Relaxed surfaces of MnGaV6 (R-3m)

Miller indices refer to the conventional cell with roughly a = 4.2 Å, c = 20.6 Å. A slab's termination, or an adsorbate's site, needn't be the most stable one. Unless it was free, the lattice is the bulk crystal's, which may come from another functional.

A (0001) slab (2 Ga, 2 Mn and 12 V atoms, net moment 1.5 μB), relaxed in r2SCAN with the first 6 atoms held:
16
Lattice="4.1856 0 0 -2.0928 3.6249 0 0 0 27.273" pbc="T T F"
V 0 2.417 11.482
V 0 0 12.127
Ga 2.093 1.208 13.133
V 0 2.417 14.14
V 0 0 14.785
V 2.093 1.208 15.783
V 0 0 7.377
V 2.093 1.208 8.047
V 0 2.417 8.856
Mn 0 0 9.697
V 2.093 1.208 10.506
Mn 0 2.417 16.639
V 0 0 17.36
V 2.093 1.208 18.488
V 0 2.417 19.147
Ga 0 0 19.91

A (0001) slab (4 Ga, 4 Mn and 24 V atoms), relaxed in r2SCAN:
32
Lattice="4.1856 0 0 0 7.2497 0 0 0 28.2792" pbc="T T F"
Ga 0 0.005 7.428
V 2.093 1.386 8.159
V 0 4.702 8.245
V 2.093 6.11 8.855
V 0 2.361 9.048
V 2.093 3.686 9.703
V 0 7.211 9.944
Mn 0 4.841 10.629
Mn 2.093 1.197 10.667
V 0 2.473 11.496
V 2.093 5.975 11.51
V 2.093 3.63 12.448
V 0 7.24 12.46
V 2.093 1.21 13.181
V 0 4.832 13.178
Ga 0 2.417 14.14
Ga 2.093 6.041 14.14
V 0 0.001 15.101
V 2.093 3.623 15.098
V 2.093 1.203 15.831
V 0 4.843 15.819
V 0 2.36 16.783
V 2.093 6.107 16.77
Mn 2.093 3.636 17.611
Mn 0 7.242 17.65
V 0 4.872 18.334
V 2.093 1.148 18.576
V 0 2.472 19.232
V 2.093 5.973 19.423
V 0 0.132 20.034
V 2.093 3.447 20.122
Ga 0 4.829 20.851

A (11-20) slab (10 Ga, 10 Mn and 60 V atoms), relaxed in r2SCAN:
80
Lattice="7.2497 0 0 -2.4166 13.7192 0 0 0 22.9313" pbc="T T F"
V 3.66 2.464 7.164
Ga 1.208 3.43 7.239
V 6.006 4.395 7.164
V -1.173 9.324 7.164
Ga 3.625 10.289 7.239
V 1.173 11.255 7.164
Mn 3.625 0 7.346
V 6.076 1.722 7.319
V 3.59 5.138 7.319
Mn -1.208 6.86 7.346
V 1.243 8.582 7.319
V -1.243 11.997 7.319
V 1.229 0.788 7.364
V 1.187 6.072 7.364
V 3.646 7.648 7.364
V 3.604 12.931 7.364
V 2.444 1.783 9.339
V 0 2.425 9.347
Ga 4.833 3.43 9.343
V 2.416 4.435 9.347
V -0.027 5.077 9.339
V 4.86 8.643 9.339
V 2.417 9.284 9.347
Ga 0 10.289 9.343
V 4.833 11.295 9.347
V 2.389 11.936 9.339
Mn 0 0 9.379
V 4.875 0.817 9.426
V 4.792 6.042 9.426
Mn 2.417 6.86 9.379
V 0.042 7.677 9.426
V -0.042 12.902 9.426
Mn 3.625 0 11.466
V 1.229 0.799 11.466
V 6.065 1.772 11.466
V 3.631 2.455 11.466
Ga 1.208 3.43 11.466
V 6.035 4.405 11.466
V 3.602 5.087 11.466
V 1.188 6.061 11.466
Mn -1.208 6.86 11.466
V 3.645 7.658 11.466
V 1.231 8.632 11.466
V -1.202 9.315 11.466
Ga 3.625 10.289 11.466
V 1.202 11.264 11.466
V -1.231 11.947 11.466
V 3.605 12.92 11.466
V 4.875 0.817 13.505
V 4.792 6.042 13.505
V 0.042 7.677 13.505
V -0.042 12.902 13.505
Mn 0 0 13.552
V 2.444 1.783 13.593
V 0 2.425 13.585
Ga 4.833 3.43 13.588
V 2.416 4.435 13.585
V -0.027 5.077 13.593
Mn 2.417 6.86 13.552
V 4.86 8.643 13.593
V 2.417 9.284 13.585
Ga 0 10.289 13.588
V 4.833 11.295 13.585
V 2.389 11.936 13.593
Mn 3.625 0 15.585
V 1.229 0.788 15.567
V 6.076 1.722 15.612
V 3.59 5.138 15.612
V 1.187 6.072 15.567
Mn -1.208 6.86 15.585
V 3.646 7.648 15.567
V 1.243 8.582 15.612
V -1.243 11.997 15.612
V 3.604 12.931 15.567
Ga 1.208 3.43 15.693
Ga 3.625 10.289 15.693
V 3.66 2.464 15.768
V 6.006 4.395 15.768
V -1.173 9.324 15.768
V 1.173 11.255 15.768

A (01-12) slab (8 Ga, 8 Mn and 48 V atoms), relaxed in r2SCAN:
64
Lattice="4.1856 0 0 0 14.5456 0 0 0 28.2777" pbc="T T F"
V 0 7.685 6.941
V 2.093 6.13 7.399
V 0 12.455 8.231
V 2.093 1.006 8.278
V 0 5.062 8.271
V 2.093 8.457 8.362
Ga 2.093 3.662 8.932
Ga 2.093 10.958 8.96
Mn 0 7.239 9.137
Mn 0 0.016 9.182
V 0 2.346 9.682
V 0 9.573 9.675
V 2.093 13.368 9.803
V 2.093 6.106 9.948
V 0 12.063 10.639
V 2.093 1.302 10.712
V 0 4.785 10.694
V 2.093 8.561 10.753
V 2.093 3.817 11.619
V 0 7.217 11.606
V 2.093 11.079 11.627
V 0 14.48 11.564
Ga 0 2.43 12.359
Ga 0 9.717 12.382
Mn 2.093 13.355 12.41
Mn 2.093 6.07 12.456
V 2.093 8.364 13.24
V 2.093 1.134 13.288
V 0 4.918 13.303
V 0 12.187 13.35
V 2.093 3.595 14.108
V 2.093 10.867 14.093
V 0 0.066 14.172
V 0 7.34 14.187
V 2.093 6.02 14.93
V 0 2.526 14.993
V 0 9.843 15.04
V 2.093 13.288 14.977
Mn 0 12.137 15.824
Ga 2.093 1.231 15.921
Mn 0 4.852 15.87
Ga 2.093 8.49 15.898
V 2.093 3.726 16.716
V 0 7.128 16.653
V 2.093 10.989 16.674
V 0 14.39 16.661
V 0 9.646 17.526
V 0 2.359 17.568
V 2.093 6.143 17.641
V 2.093 13.421 17.586
V 0 12.1 18.332
V 0 4.838 18.477
V 2.093 1.315 18.598
V 2.093 8.633 18.604
Mn 2.093 3.645 19.098
Mn 2.093 10.968 19.143
Ga 0 -0.001 19.348
Ga 0 7.249 19.32
V 0 9.749 19.918
V 0 2.655 20.001
V 2.093 5.752 20.049
V 2.093 13.144 20.009
V 0 12.076 20.881
V 2.093 10.521 21.339

A (01-18) slab (10 Ga, 10 Mn and 60 V atoms), relaxed in r2SCAN:
80
Lattice="4.1856 0 0 0 23.7058 0 0 0 23.1939" pbc="T T F"
V 2.093 1.337 7.295
V 2.093 4.486 7.274
Ga 0 5.986 7.344
V 2.093 13.19 7.295
V 2.093 16.338 7.274
Ga 0 17.839 7.344
V 0 2.962 7.425
V 0 8.814 7.428
V 2.093 10.317 7.443
Mn 0 11.794 7.448
V 0 14.814 7.425
V 0 20.667 7.428
V 2.093 22.17 7.443
Mn 0 23.647 7.448
V 2.093 7.501 7.618
V 2.093 19.354 7.618
V 0 1.429 9.424
Ga 2.093 2.953 9.431
V 2.093 5.876 9.425
V 0 13.282 9.424
Ga 2.093 14.806 9.431
V 2.093 17.729 9.425
Mn 2.093 8.843 9.535
V 0 10.245 9.513
V 2.093 11.827 9.541
Mn 2.093 20.696 9.535
V 0 22.098 9.513
V 2.093 23.68 9.541
V 0 4.496 9.553
V 0 7.4 9.617
V 0 16.349 9.553
V 0 19.252 9.617
V 0 2.936 11.507
V 2.093 10.274 11.549
V 0 14.789 11.507
V 2.093 22.127 11.549
V 2.093 1.551 11.645
V 2.093 4.487 11.61
Mn 0 5.912 11.597
V 2.093 7.337 11.584
Ga 0 11.839 11.597
V 2.093 13.404 11.645
V 2.093 16.34 11.61
Mn 0 17.765 11.597
V 2.093 19.19 11.584
Ga 0 23.692 11.597
V 0 8.889 11.687
V 0 20.742 11.687
V 0 4.425 13.577
V 0 7.328 13.641
V 0 16.278 13.577
V 0 19.181 13.641
V 2.093 -0.002 13.653
V 0 1.58 13.681
Mn 2.093 2.982 13.659
V 2.093 11.851 13.653
V 0 13.433 13.681
Mn 2.093 14.835 13.659
V 2.093 5.948 13.769
Ga 2.093 8.872 13.763
V 0 10.396 13.77
V 2.093 17.801 13.769
Ga 2.093 20.725 13.763
V 0 22.248 13.77
V 2.093 4.323 15.576
V 2.093 16.176 15.576
Mn 0 0.03 15.746
Mn 0 11.883 15.746
V 2.093 1.507 15.75
V 0 3.011 15.766
V 0 8.863 15.769
V 2.093 13.36 15.75
V 0 14.864 15.766
V 0 20.716 15.769
Ga 0 5.839 15.85
V 2.093 7.339 15.92
V 2.093 10.487 15.899
Ga 0 17.692 15.85
V 2.093 19.192 15.92
V 2.093 22.34 15.899

A (10-14) slab (8 Ga, 8 Mn and 48 V atoms), relaxed in r2SCAN with the first 32 atoms held:
64
Lattice="4.1856 0 0 0 16.7825 0 0 0 25.0534" pbc="T T F"
V 2.093 6.325 10.243
V 2.093 14.716 10.243
V 2.093 2.026 10.316
Mn 0 4.176 10.28
Ga 0 8.371 10.28
V 2.093 10.417 10.316
Mn 0 12.567 10.28
Ga 0 16.763 10.28
V 0 2.194 11.676
V 2.093 4.234 11.717
V 0 10.586 11.676
V 2.093 12.625 11.717
V 0 6.205 11.806
V 2.093 8.245 11.847
V 0 14.596 11.806
V 2.093 16.636 11.847
V 0 0.022 13.206
Ga 2.093 2.068 13.243
Mn 2.093 6.263 13.243
V 0 8.413 13.206
Ga 2.093 10.459 13.243
Mn 2.093 14.655 13.243
V 0 4.114 13.279
V 0 12.505 13.279
V 2.093 4.282 14.639
V 2.093 12.674 14.639
V 0 6.322 14.68
V 0 14.713 14.68
V 0 1.941 14.81
V 2.093 8.293 14.769
V 0 10.332 14.81
V 2.093 16.684 14.769
V 0 8.307 7.234
V 0 16.698 7.234
Mn 2.093 2.115 7.265
V 0 4.279 7.284
Ga 2.093 6.25 7.276
Mn 2.093 10.506 7.265
V 0 12.67 7.284
Ga 2.093 14.641 7.276
V 2.093 8.387 8.687
V 2.093 16.778 8.687
V 0 2.138 8.782
V 0 6.211 8.822
V 0 10.529 8.782
V 0 14.602 8.822
V 2.093 4.186 8.87
V 2.093 12.577 8.87
V 2.093 2.091 16.229
Ga 0 4.176 16.244
Mn 0 8.31 16.168
V 2.093 10.482 16.229
Ga 0 12.568 16.244
Mn 0 16.701 16.168
V 2.093 6.185 16.259
V 2.093 14.576 16.259
V 2.093 8.305 17.518
V 2.093 16.696 17.518
V 0 1.838 17.614
V 0 10.229 17.614
V 0 6.511 17.661
V 0 14.902 17.661
V 2.093 4.095 17.857
V 2.093 12.486 17.857

A (10-11) slab (6 Ga, 6 Mn and 36 V atoms), relaxed in r2SCAN with the first 20 atoms held:
48
Lattice="4.1856 0 0 0 13.9304 0 0 0 24.81" pbc="T T F"
V 0 0.07 10.39
V 2.093 7.035 10.39
Ga 2.093 4.426 10.85
Ga 0 11.391 10.85
V 2.093 1.816 11.31
V 0 8.781 11.31
V 0 6.262 11.753
V 2.093 13.227 11.753
V 0 3.644 12.214
V 2.093 10.61 12.214
Mn 0 1.258 12.635
Mn 2.093 8.223 12.635
V 2.093 5.836 13.055
V 0 12.801 13.055
V 2.093 3.218 13.516
V 0 10.184 13.516
V 2.093 0.699 13.96
V 0 7.664 13.96
Ga 0 5.055 14.42
Ga 2.093 12.02 14.42
Ga 0 3.978 7.33
Ga 2.093 10.943 7.33
V 0 1.358 7.86
V 2.093 8.323 7.86
V 2.093 5.669 8.119
V 0 12.634 8.119
V 2.093 3.037 8.504
V 0 10.002 8.504
Mn 2.093 0.695 9.114
Mn 0 7.66 9.114
V 0 5.27 9.469
V 2.093 12.236 9.469
V 0 2.614 9.932
V 2.093 9.579 9.932
V 0 2.488 14.891
V 2.093 9.454 14.891
V 2.093 6.868 15.31
V 0 13.833 15.31
V 2.093 4.326 15.897
V 0 11.291 15.897
Mn 2.093 1.803 16.24
Mn 0 8.768 16.24
V 0 6.26 16.782
V 2.093 13.225 16.782
V 0 3.556 17.146
V 2.093 10.521 17.146
V 0 0.964 17.472
V 2.093 7.93 17.472

A (01-15) slab (8 Ga, 8 Mn and 48 V atoms), relaxed in r2SCAN:
64
Lattice="4.1856 0 0 0 18.2815 0 0 0 25.441" pbc="T T F"
Mn 0 18.217 7.327
V 2.093 16.722 7.717
V 0 7.903 7.89
V 2.093 6.238 7.977
V 0 15.299 7.978
V 0 4.996 8.459
V 2.093 14.039 8.469
Ga 2.093 3.464 8.558
Ga 0 12.503 8.608
V 2.093 10.95 8.755
V 0 1.961 8.9
V 2.093 0.513 9.294
V 2.093 8.243 9.548
V 0 9.697 9.497
V 0 17.239 9.7
Mn 0 6.782 9.988
Mn 2.093 15.87 10.02
V 2.093 5.4 10.425
V 0 14.482 10.436
V 0 3.862 10.59
V 2.093 12.942 10.596
V 2.093 2.513 11.048
V 0 11.678 11.134
Ga 2.093 10.152 11.34
Ga 0 0.983 11.351
V 2.093 17.728 11.62
V 0 8.6 11.651
V 2.093 7.266 12.072
V 0 16.405 12.105
V 0 5.711 12.377
V 2.093 14.859 12.384
Mn 2.093 4.347 12.71
Mn 0 13.492 12.732
V 0 2.979 13.058
V 2.093 12.128 13.064
V 2.093 1.434 13.337
V 0 10.572 13.369
V 0 0.111 13.822
V 2.093 9.238 13.79
Ga 0 7.687 14.101
Ga 2.093 16.856 14.09
V 2.093 6.161 14.307
V 0 15.326 14.394
V 0 4.897 14.845
V 2.093 13.977 14.851
V 2.093 3.357 15.005
V 0 12.439 15.016
Mn 0 1.969 15.422
Mn 2.093 11.057 15.453
V 2.093 0.6 15.742
V 2.093 8.142 15.943
V 0 9.596 15.893
V 0 17.325 16.148
V 2.093 15.878 16.541
V 0 6.889 16.686
Ga 2.093 5.336 16.833
Ga 0 14.374 16.883
V 0 3.801 16.973
V 2.093 12.843 16.983
V 2.093 2.54 17.464
V 0 11.601 17.464
V 2.093 9.936 17.551
V 0 1.116 17.725
Mn 2.093 17.903 18.114

A (10-17) slab (10 Ga, 10 Mn and 60 V atoms), relaxed in r2SCAN:
80
Lattice="4.1856 0 0 0 21.78 0 0 0 25.9765" pbc="T T F"
Mn 2.093 5.19 7.221
V 0 9.33 7.634
V 2.093 13.796 7.748
V 2.093 20.205 7.678
V 0 3.073 7.8
V 2.093 7.716 8.169
Ga 2.093 1.117 8.324
Ga 0 11.991 8.295
V 0 18.56 8.283
V 0 5.744 8.633
V 2.093 16.493 8.592
V 2.093 10.171 8.882
V 0 21.047 8.914
V 0 14.501 9.101
V 2.093 3.568 9.156
Mn 0 8.116 9.587
Mn 2.093 19.013 9.617
V 0 1.575 9.906
V 2.093 12.476 9.869
V 2.093 6.038 10.129
V 0 16.91 10.125
V 0 10.487 10.468
V 2.093 21.391 10.49
Ga 0 4.052 10.669
Ga 2.093 14.921 10.696
V 2.093 8.545 10.979
V 0 19.459 11.007
V 0 12.944 11.219
V 2.093 2.053 11.254
V 2.093 17.42 11.431
V 0 6.523 11.479
Mn 0 0.018 11.846
Mn 2.093 10.881 11.814
V 2.093 4.351 12.22
V 0 15.24 12.229
V 0 8.842 12.466
V 2.093 19.733 12.486
V 0 2.365 12.736
V 2.093 13.233 12.727
Ga 2.093 6.853 12.988
Ga 0 17.743 12.988
V 2.093 0.472 13.25
V 0 11.341 13.24
V 0 4.864 13.51
V 2.093 15.752 13.49
V 0 20.245 13.747
V 2.093 9.355 13.756
Mn 0 13.688 14.13
Mn 2.093 2.824 14.163
V 0 7.182 14.497
V 2.093 18.065 14.545
V 2.093 11.652 14.723
V 0 0.761 14.757
V 2.093 5.161 14.997
V 0 16.026 14.969
Ga 0 9.654 15.307
Ga 2.093 20.564 15.281
V 0 3.218 15.509
V 2.093 14.095 15.486
V 2.093 7.668 15.848
V 0 18.575 15.851
V 2.093 1.23 16.108
V 0 12.131 16.07
Mn 0 5.589 16.389
Mn 2.093 16.473 16.359
V 2.093 10.137 16.821
V 0 20.985 16.876
V 2.093 3.534 17.094
V 0 14.438 17.062
V 0 7.961 17.344
V 2.093 18.992 17.384
Ga 0 1.714 17.682
Ga 2.093 12.589 17.652
V 0 16.926 17.693
V 2.093 5.989 17.808
V 0 10.633 18.177
V 2.093 21.689 18.229
V 0 4.375 18.343
V 2.093 15.281 18.298
Mn 2.093 8.515 18.755

A (11-23) slab (12 Ga, 12 Mn and 72 V atoms, net moment 1.6 μB), relaxed in r2SCAN:
96
Lattice="7.2497 0 0 -2.4166 14.3435 0 0 0 26.5703" pbc="T T F"
Ga 3.85 10.391 7.293
V 2.762 4.07 7.516
V 1.39 11.318 7.497
V 0.135 4.813 7.815
V -1.208 11.96 7.807
V 3.738 12.942 8.105
V 4.997 5.65 8.25
Mn 2.472 6.45 8.273
Mn 1.273 13.641 8.294
V 0.042 7.28 8.531
V 1.278 0.089 8.566
V 6.174 1.033 8.713
V 4.888 8.241 8.728
V 2.424 8.945 8.827
V 3.692 1.739 8.874
Ga 1.231 2.667 9.21
Ga 0.003 9.851 9.231
V 6.022 3.565 9.484
V 4.854 10.771 9.602
V 3.634 4.24 9.809
V 2.43 11.413 9.76
V 1.187 5.148 10.091
V -0.007 12.328 10.098
Mn 6.078 5.936 10.277
Mn 4.868 13.114 10.268
V 3.678 6.703 10.532
V 2.494 13.872 10.535
V 2.461 0.472 10.752
V 1.237 7.645 10.754
V 0.031 1.132 10.957
V -1.185 8.31 10.968
Ga 4.848 2.048 11.27
Ga 3.611 9.21 11.254
V 2.426 2.976 11.586
V 1.214 10.178 11.583
V -0.009 3.634 11.755
V -1.209 10.815 11.775
V 4.847 4.564 12.081
V 3.625 11.739 12.076
Mn 2.418 5.339 12.282
Mn 1.221 12.512 12.276
V 0.007 6.103 12.532
V -1.198 13.262 12.527
V 4.85 7.041 12.784
V 3.65 14.214 12.782
V 3.638 0.503 12.998
V 2.418 7.684 12.994
Ga 1.209 1.441 13.287
Ga -0.001 8.628 13.283
V 6.04 2.384 13.576
V 4.82 9.565 13.572
V 3.608 3.028 13.787
V 2.392 10.198 13.789
V 1.201 3.965 14.039
V -0.01 11.15 14.044
Mn 6.04 4.73 14.288
Mn 4.82 11.9 14.295
V 3.611 5.505 14.49
V 2.417 12.673 14.494
V 1.217 6.435 14.815
V 0.001 13.597 14.795
V 6.032 7.092 14.984
V 4.827 14.234 14.987
Ga 4.847 0.859 15.316
Ga 3.61 8.021 15.3
V 2.394 1.758 15.603
V 1.177 8.937 15.613
V -0.028 2.423 15.817
V -1.253 9.597 15.818
V 4.78 3.366 16.038
V 3.547 10.54 16.035
Mn 2.38 4.133 16.293
Mn 1.173 11.298 16.302
V 0.022 4.92 16.479
V -1.201 12.084 16.472
V 4.824 5.828 16.761
V 3.611 12.999 16.81
V 1.188 13.641 16.969
V 2.436 6.504 17.087
Ga 1.206 0.218 17.34
Ga -0.023 7.402 17.36
V 6.034 1.124 17.743
V 4.766 8.33 17.697
V 3.57 1.828 17.842
V 2.284 9.036 17.858
V 1.166 2.788 18.04
V -0.07 9.979 18.005
Mn 5.986 3.618 18.298
V 3.461 4.419 18.321
Mn 4.768 10.771 18.277
V 2.303 11.47 18.465
V 1.073 5.255 18.755
V -0.001 12.452 18.763
V 5.696 5.999 19.054
V 4.652 13.094 19.073
Ga 2.192 14.021 19.278

A (11-26) slab (12 Ga, 12 Mn and 72 V atoms, net moment 0.3 μB), relaxed in r2SCAN:
96
Lattice="7.2497 0 0 -2.4166 16.0715 0 0 0 26.0172" pbc="T T F"
V 6.422 2.523 7.204
V 0.27 15.301 7.569
V 3.801 3.109 7.671
V -2.222 15.993 7.992
V 3.839 12.144 8.175
V 1.409 3.812 8.277
Ga 4.932 0.684 8.427
Mn 6.121 4.619 8.517
Mn 1.305 12.747 8.543
Ga 0.172 8.733 8.55
V 2.433 1.465 8.938
V 3.68 5.37 8.938
V 4.971 9.674 8.969
V -1.219 13.481 8.996
V 0.046 2.072 9.45
V 1.255 6.263 9.351
V 2.379 10.176 9.369
V 3.673 14.299 9.442
V 6.037 6.93 9.653
V 1.208 14.948 9.791
V 4.817 2.901 9.937
V -0.024 11.007 9.895
Ga 3.619 7.739 10.217
Mn 2.464 3.635 10.309
Mn 4.827 11.715 10.329
Ga -1.192 15.72 10.385
V 0.063 4.333 10.732
V 6.047 0.409 10.823
V 1.236 8.539 10.847
V 2.436 12.374 10.784
V 3.622 1.059 11.204
V 4.865 5.183 11.182
V -1.236 9.118 11.15
V 0.013 13.218 11.25
V 2.443 5.799 11.541
V 4.843 13.827 11.647
V 1.235 1.883 11.732
V 3.615 9.925 11.689
Ga -0.008 6.602 12.042
Mn 6.048 2.574 12.1
Mn 1.214 10.617 12.114
Ga 2.406 14.619 12.149
V 3.632 3.272 12.531
V 4.831 7.448 12.585
V -1.207 11.299 12.562
V -0.002 15.454 12.659
V 1.228 4.109 13.001
V 2.411 8.023 12.964
V 4.814 16.043 13.016
V 3.631 12.129 13.053
V 6.044 4.698 13.358
V 1.21 12.704 13.432
V 4.826 0.809 13.486
V -0.001 8.853 13.455
Mn 2.41 1.506 13.917
Ga 3.635 5.533 13.869
Mn 4.828 9.535 13.903
Ga -1.2 13.55 13.975
V -0.026 2.197 14.285
V 2.426 10.227 14.329
V 1.199 6.325 14.37
V 3.598 14.353 14.477
V 4.836 3.022 14.813
V 6.028 6.934 14.767
V 1.176 14.969 14.835
V 0.028 11.034 14.867
V 2.411 3.672 15.194
V 3.606 7.778 15.233
V 4.806 11.613 15.17
V -1.271 15.819 15.285
Ga -0.017 4.432 15.632
Mn 5.994 0.445 15.708
Mn 1.215 8.437 15.688
Ga 2.423 12.413 15.8
V 3.641 1.18 16.08
V -1.185 9.145 16.123
V 4.833 5.204 16.226
V 0.005 13.222 16.364
V 1.162 2.009 16.567
V 2.369 5.853 16.576
V 3.662 9.976 16.648
V 4.786 13.889 16.666
V 0.01 6.671 17.021
V 1.07 10.478 17.049
V 6.025 2.615 17.079
V 2.361 14.782 17.08
Mn 4.737 7.405 17.474
Ga -1.38 11.419 17.467
Mn -0.08 15.533 17.5
Ga 3.526 3.397 17.591
V 7.049 0.268 17.741
V 2.203 8.008 17.842
V 1.014 4.159 18.025
V 4.657 0.972 18.346
V 5.771 4.851 18.448
V 2.036 1.557 18.813

A (1 0 -1 10) slab (12 Ga, 12 Mn and 72 V atoms), relaxed in r2SCAN with the first 36 atoms held:
96
Lattice="4.1856 0 0 0 27.7885 0 0 0 25.1009" pbc="T T F"
V 2.093 4.4 10.662
V 2.093 18.294 10.662
V 0 11.236 10.859
V 0 25.13 10.859
Mn 2.093 6.887 11.177
Ga 0 13.834 11.177
Mn 2.093 20.781 11.177
Ga 0 27.728 11.177
V 0 2.538 11.495
V 0 16.432 11.495
V 2.093 9.373 11.692
V 2.093 23.268 11.692
V 2.093 11.968 12.017
V 2.093 25.862 12.017
V 0 4.958 12.127
V 0 18.852 12.127
V 0 7.552 12.452
V 0 21.447 12.452
V 2.093 0.494 12.649
V 2.093 14.388 12.649
Ga 2.093 3.092 12.967
Mn 0 10.039 12.967
Ga 2.093 16.986 12.967
Mn 0 23.933 12.967
V 2.093 5.69 13.285
V 2.093 19.584 13.285
V 0 12.526 13.482
V 0 26.42 13.482
V 0 1.226 13.807
V 0 15.12 13.807
V 2.093 8.11 13.917
V 2.093 22.005 13.917
V 2.093 10.705 14.242
V 2.093 24.599 14.242
V 0 3.646 14.438
V 0 17.54 14.438
V 0 4.587 7.301
V 0 18.481 7.301
Mn 2.093 0.515 7.552
Ga 0 7.236 7.582
Mn 2.093 14.409 7.552
Ga 0 21.13 7.582
V 0 9.794 7.982
V 0 23.688 7.982
V 2.093 3.118 8.084
V 2.093 17.012 8.084
V 2.093 5.61 8.416
V 2.093 19.504 8.416
V 0 12.573 8.527
V 0 26.468 8.527
V 0 1.313 8.876
V 2.093 8.12 8.937
V 0 15.207 8.876
V 2.093 22.014 8.937
Ga 2.093 10.707 9.323
Ga 2.093 24.601 9.323
Mn 0 3.754 9.406
Mn 0 17.648 9.406
V 2.093 13.232 9.764
V 2.093 27.126 9.764
V 0 6.197 9.934
V 0 20.091 9.934
V 0 8.814 10.195
V 0 22.709 10.195
V 2.093 1.834 10.296
V 2.093 15.728 10.296
Ga 0 6.256 14.72
Ga 0 20.15 14.72
Mn 2.093 13.163 14.78
Mn 2.093 27.057 14.78
V 0 8.815 15.104
V 0 22.71 15.104
V 2.093 1.69 15.232
V 2.093 15.585 15.232
V 2.093 4.395 15.641
V 2.093 18.29 15.641
V 0 11.223 15.762
V 0 25.117 15.762
V 0 13.788 16.054
V 0 27.682 16.054
V 2.093 6.929 16.242
V 2.093 20.823 16.242
Ga 2.093 9.516 16.605
Ga 2.093 23.41 16.605
Mn 0 2.483 16.655
Mn 0 16.377 16.655
V 2.093 12.18 16.826
V 2.093 26.074 16.826
V 0 5.217 17.069
V 0 19.111 17.069
V 2.093 0.706 17.457
V 0 7.917 17.461
V 2.093 14.601 17.457
V 0 21.811 17.461
V 2.093 3.4 17.813
V 2.093 17.294 17.813

A (02-21) slab (6 Ga, 6 Mn and 36 V atoms, net moment 0.9 μB), relaxed in r2SCAN with the first 18 atoms held:
48
Lattice="4.1856 0 0 -2.0928 13.7723 0 0 0 25.1595" pbc="T T F"
V 2.093 2.096 10.658
V 2.093 4.744 10.891
V 2.093 7.292 11.115
Ga 2.093 9.932 11.348
V 2.093 12.571 11.58
V 0 1.347 11.805
V 0 3.995 12.038
Mn 0 6.409 12.251
V 0 8.823 12.463
V 0 11.471 12.696
V 2.093 0.247 12.921
Ga 2.093 2.887 13.153
V 2.093 5.526 13.386
V 2.093 8.074 13.61
V 2.093 10.722 13.843
Mn 2.093 13.136 14.056
V 0 1.778 14.269
V 0 4.426 14.502
V 0 4.858 7.321
V 0 7.666 7.696
Ga 0 10.331 7.778
V 2.093 1.744 8.175
V 0 12.949 8.199
V 2.093 4.402 8.553
Mn 2.093 6.745 8.707
V 2.093 9.148 8.727
V 2.093 11.808 9.044
V 0 0.514 9.323
Ga 0 3.136 9.507
V 0 5.76 9.731
V 0 8.394 9.972
V 0 11.055 10.247
Mn 0 13.45 10.422
V 0 7.028 14.701
Ga 0 9.615 14.944
V 0 12.208 15.122
V 2.093 0.999 15.499
V 2.093 3.651 15.755
Mn 2.093 6.12 15.866
V 2.093 8.663 16.169
V 2.093 11.18 16.35
V 2.093 13.664 16.51
Ga 0 2.477 16.79
V 0 5.114 16.918
V 0 7.585 17.065
V 0 10.111 17.538
Mn 0 12.721 17.655
V 2.093 1.482 17.91
